Relaxed structures: Fm-3m Pd(100) on Ia-3 Lu2O3(100)

13 cells of Pd(100) on 1 of Lu2O3(100), with [05-1] along [001]; the film is strained by +3.0% and +3.0% in the plane and −4.9% along its normal. The learned potential PET-MAD placed the film on the substrate, for up to three pairs of terminations. DFT then relaxed up to 6 Å on each side of the interface, with the rest of the substrate held and the rest of the film rigid, and the same atoms of each slab alone.

The interface (Lu64O96Pd78), relaxed in r2SCAN+rVV10:
238
Lattice="10.2395 0 0 0 10.2395 0 0 0 48" pbc="T T F"
O 6.517 3.846 7.381
O 8.832 6.405 7.378
Lu 7.676 5.127 8.521
Lu 5.659 2.553 8.614
Lu 9.704 7.688 8.617
Lu 2.559 0.004 9.007
O 3.798 1.747 9.402
O 1.325 8.504 9.402
O 6.686 1.093 9.69
O 9.054 3.707 9.674
O 6.299 6.54 9.671
O 8.674 9.147 9.688
O 1.27 1.055 10.181
O 6.228 3.75 10.22
O 9.127 6.491 10.218
O 3.849 9.192 10.182
Lu 7.818 2.479 10.913
Lu 7.538 7.766 10.911
Lu 5.226 0.359 11.023
Lu 10.132 9.886 11.023
Lu 2.593 2.447 11.108
Lu 9.99 4.841 11.139
Lu 5.369 5.402 11.139
Lu 2.527 7.798 11.108
O 9.189 1.201 12.104
O 3.978 3.891 12.059
O 1.143 6.353 12.058
O 6.17 9.043 12.105
O 3.575 1.12 12.387
O 1.203 3.571 12.355
O 3.92 6.671 12.354
O 1.545 9.122 12.387
O 6.389 1.565 12.534
O 8.62 3.979 12.469
O 6.742 6.266 12.467
O 8.974 8.679 12.534
Lu 2.561 5.123 13.246
Lu 7.679 0.001 13.316
Lu 4.814 2.562 13.625
Lu 9.9 2.554 13.634
Lu 0.304 7.681 13.626
Lu 5.458 7.688 13.633
Lu 2.559 0 13.98
Lu 7.678 5.121 14.021
O 1.23 1.562 14.768
O 6.349 3.558 14.768
O 9.01 6.682 14.768
O 3.89 8.678 14.768
O 8.678 1.11 14.888
O 3.558 4.01 14.888
O 1.562 6.229 14.888
O 6.682 9.13 14.888
O 4.01 1.23 15.221
O 9.13 3.89 15.221
O 6.229 6.349 15.221
O 1.11 9.01 15.221
Lu 0 0.339 16.219
Lu 2.56 2.56 16.219
Lu 7.68 2.56 16.219
Lu 5.12 4.78 16.219
Lu 0 5.459 16.219
Lu 2.56 7.68 16.219
Lu 7.68 7.68 16.219
Lu 5.12 9.9 16.219
O 6.229 1.23 17.216
O 1.11 3.89 17.216
O 4.01 6.349 17.216
O 9.13 9.01 17.216
O 1.562 1.11 17.549
O 6.682 4.01 17.549
O 8.678 6.229 17.549
O 3.558 9.13 17.549
O 9.01 1.562 17.669
O 3.89 3.558 17.669
O 1.23 6.682 17.669
O 6.349 8.678 17.669
Lu 7.68 0 18.439
Lu 2.56 5.12 18.439
Lu 0.339 2.56 18.778
Lu 5.459 2.56 18.778
Lu 4.78 7.68 18.778
Lu 9.9 7.68 18.778
Lu 2.56 0 19.118
Lu 7.68 5.12 19.118
O 3.89 1.562 19.888
O 9.01 3.558 19.888
O 6.349 6.682 19.888
O 1.23 8.678 19.888
O 6.682 1.11 20.008
O 1.562 4.01 20.008
O 3.558 6.229 20.008
O 8.678 9.13 20.008
O 1.11 1.23 20.34
O 6.229 3.89 20.34
O 9.13 6.349 20.34
O 4.01 9.01 20.34
Lu 5.12 0.339 21.338
Lu 2.56 2.56 21.338
Lu 7.68 2.56 21.338
Lu 0 4.78 21.338
Lu 5.12 5.459 21.338
Lu 2.56 7.68 21.338
Lu 7.68 7.68 21.338
Lu 0 9.9 21.338
O 9.13 1.23 22.336
O 4.01 3.89 22.336
O 1.11 6.349 22.336
O 6.229 9.01 22.336
O 3.558 1.11 22.669
O 8.678 4.01 22.669
O 6.682 6.229 22.668
O 1.562 9.13 22.668
O 6.349 1.562 22.789
O 1.23 3.558 22.789
O 3.89 6.682 22.789
O 9.01 8.678 22.789
Lu 7.68 0 23.539
Lu 2.56 5.12 23.509
Lu 4.776 2.55 23.909
Lu 9.925 2.555 23.909
Lu 0.345 7.69 23.91
Lu 5.435 7.685 23.909
Lu 2.561 0 24.243
Lu 7.681 5.12 24.304
O 1.246 1.559 25.005
O 3.875 8.68 25.006
O 8.691 1.103 25.109
O 3.511 3.995 25.063
O 1.611 6.244 25.064
O 6.669 9.136 25.109
O 6.325 3.581 25.179
O 9.037 6.658 25.18
O 4.041 1.218 25.43
O 1.081 9.021 25.43
O 9.109 3.877 25.474
O 6.254 6.362 25.473
Lu 7.726 2.393 26.412
Lu 4.907 4.835 26.365
Lu 0.216 5.404 26.369
Lu 7.637 7.846 26.411
Lu 0.047 0.322 26.506
Lu 5.076 9.918 26.507
Lu 2.64 2.473 26.558
Lu 2.482 7.767 26.559
O 6.419 1.073 27.369
O 1.12 3.807 27.44
O 4.003 6.432 27.437
O 8.944 9.166 27.368
O 1.539 1.113 27.785
O 3.918 3.677 27.77
O 1.208 6.561 27.774
O 3.586 9.124 27.786
O 9.024 1.66 27.95
O 6.341 8.579 27.951
Lu 7.682 0 28.636
Lu 2.565 5.118 28.624
Lu 0.503 2.396 28.972
Lu 4.625 7.842 28.973
O 1.722 3.801 30.098
O 3.443 6.41 30.099
Pd 5.413 1.511 31.339
Pd 6.98 3.9 31.349
Pd 8.441 6.329 31.349
Pd 10.01 8.717 31.34
Pd 1.392 0.766 31.382
Pd 9.251 2.307 31.418
Pd 3.102 3.027 31.372
Pd 0.453 4.766 31.37
Pd 4.73 5.465 31.366
Pd 2.079 7.204 31.375
Pd 6.169 7.925 31.408
Pd 3.789 9.464 31.382
Pd 7.712 10.235 31.407
Pd 1.026 2.756 33.215
Pd 4.991 3.516 33.209
Pd 2.592 5.115 33.173
Pd 6.549 5.885 33.249
Pd 0.19 6.712 33.211
Pd 4.159 7.474 33.214
Pd 9.684 0.379 33.263
Pd 3.406 1.171 33.253
Pd 7.299 1.964 33.268
Pd 8.871 4.346 33.252
Pd 8.12 8.265 33.266
Pd 1.777 9.059 33.254
Pd 5.74 9.849 33.261
Pd 1.423 0.798 35.084
Pd 5.34 1.573 35.1
Pd 9.295 2.36 35.07
Pd 2.993 3.166 35.061
Pd 6.918 3.935 35.099
Pd 0.629 4.721 35.056
Pd 4.554 5.51 35.056
Pd 8.502 6.295 35.099
Pd 2.192 7.065 35.06
Pd 6.128 7.869 35.07
Pd 10.083 8.656 35.1
Pd 3.762 9.431 35.083
Pd 7.711 10.234 35.086
Pd 9.681 0.389 36.907
Pd 3.38 1.177 36.907
Pd 7.318 1.964 36.907
Pd 1.016 2.752 36.907
Pd 4.955 3.54 36.907
Pd 8.893 4.327 36.907
Pd 2.592 5.115 36.907
Pd 6.53 5.903 36.907
Pd 0.229 6.69 36.907
Pd 4.167 7.478 36.907
Pd 8.105 8.266 36.907
Pd 1.804 9.053 36.907
Pd 5.742 9.841 36.907
Pd 1.411 0.784 38.74
Pd 5.349 1.572 38.74
Pd 9.288 2.359 38.74
Pd 2.986 3.147 38.74
Pd 6.925 3.935 38.74
Pd 0.624 4.722 38.74
Pd 4.562 5.51 38.74
Pd 8.5 6.298 38.74
Pd 2.199 7.085 38.74
Pd 6.137 7.873 38.74
Pd 10.075 8.661 38.74
Pd 3.774 9.448 38.74
Pd 7.712 10.236 38.74
Pd 9.682 0.39 40.564
Pd 3.381 1.178 40.564
Pd 7.319 1.965 40.564
Pd 1.018 2.753 40.564
Pd 4.956 3.541 40.564
Pd 8.895 4.328 40.564
Pd 2.593 5.116 40.564
Pd 6.532 5.904 40.564
Pd 0.231 6.691 40.564
Pd 4.169 7.479 40.564
Pd 8.107 8.267 40.564
Pd 1.806 9.054 40.564
Pd 5.744 9.842 40.564

The strained slab of Fm-3m Pd(100) alone (Pd78), relaxed in r2SCAN+rVV10:
78
Lattice="10.2395 0 0 0 10.2395 0 0 0 22.4" pbc="T T F"
Pd 7.72 0.001 6.625
Pd 1.416 0.786 6.627
Pd 5.355 1.573 6.625
Pd 9.296 2.362 6.626
Pd 2.991 3.148 6.625
Pd 6.932 3.935 6.624
Pd 0.627 4.721 6.626
Pd 4.565 5.511 6.626
Pd 8.505 6.3 6.625
Pd 2.203 7.084 6.626
Pd 6.141 7.873 6.624
Pd 10.079 8.664 6.626
Pd 3.779 9.45 6.625
Pd 3.384 1.18 8.45
Pd 7.323 1.967 8.449
Pd 4.96 3.542 8.448
Pd 6.534 5.905 8.449
Pd 0.232 6.692 8.45
Pd 4.17 7.48 8.449
Pd 8.108 8.268 8.449
Pd 1.808 9.054 8.449
Pd 5.747 9.842 8.448
Pd 9.685 0.392 8.452
Pd 1.022 2.756 8.452
Pd 8.896 4.33 8.451
Pd 2.594 5.116 8.451
Pd 1.414 0.782 10.284
Pd 5.351 1.571 10.282
Pd 9.289 2.358 10.283
Pd 2.989 3.146 10.283
Pd 6.925 3.934 10.283
Pd 0.623 4.722 10.285
Pd 4.563 5.509 10.283
Pd 8.5 6.297 10.283
Pd 2.2 7.084 10.283
Pd 6.138 7.872 10.282
Pd 10.076 8.659 10.283
Pd 3.776 9.447 10.283
Pd 7.714 10.235 10.283
Pd 9.682 0.388 12.119
Pd 3.381 1.176 12.119
Pd 7.319 1.964 12.119
Pd 1.018 2.751 12.119
Pd 4.956 3.539 12.119
Pd 8.895 4.327 12.119
Pd 2.593 5.114 12.119
Pd 6.532 5.902 12.119
Pd 0.23 6.689 12.119
Pd 4.169 7.477 12.119
Pd 8.107 8.265 12.119
Pd 1.806 9.052 12.119
Pd 5.744 9.84 12.119
Pd 1.413 0.783 13.952
Pd 5.351 1.571 13.952
Pd 9.289 2.358 13.952
Pd 2.988 3.146 13.952
Pd 6.926 3.934 13.952
Pd 0.625 4.721 13.952
Pd 4.563 5.509 13.952
Pd 8.502 6.297 13.952
Pd 2.2 7.084 13.952
Pd 6.139 7.872 13.952
Pd 10.077 8.66 13.952
Pd 3.776 9.447 13.952
Pd 7.714 10.235 13.952
Pd 9.684 0.389 15.776
Pd 3.383 1.177 15.776
Pd 7.321 1.964 15.776
Pd 1.02 2.752 15.776
Pd 4.958 3.54 15.776
Pd 8.896 4.327 15.776
Pd 2.595 5.115 15.776
Pd 6.533 5.903 15.776
Pd 0.232 6.69 15.776
Pd 4.17 7.478 15.776
Pd 8.108 8.265 15.776
Pd 1.807 9.053 15.776
Pd 5.746 9.841 15.776
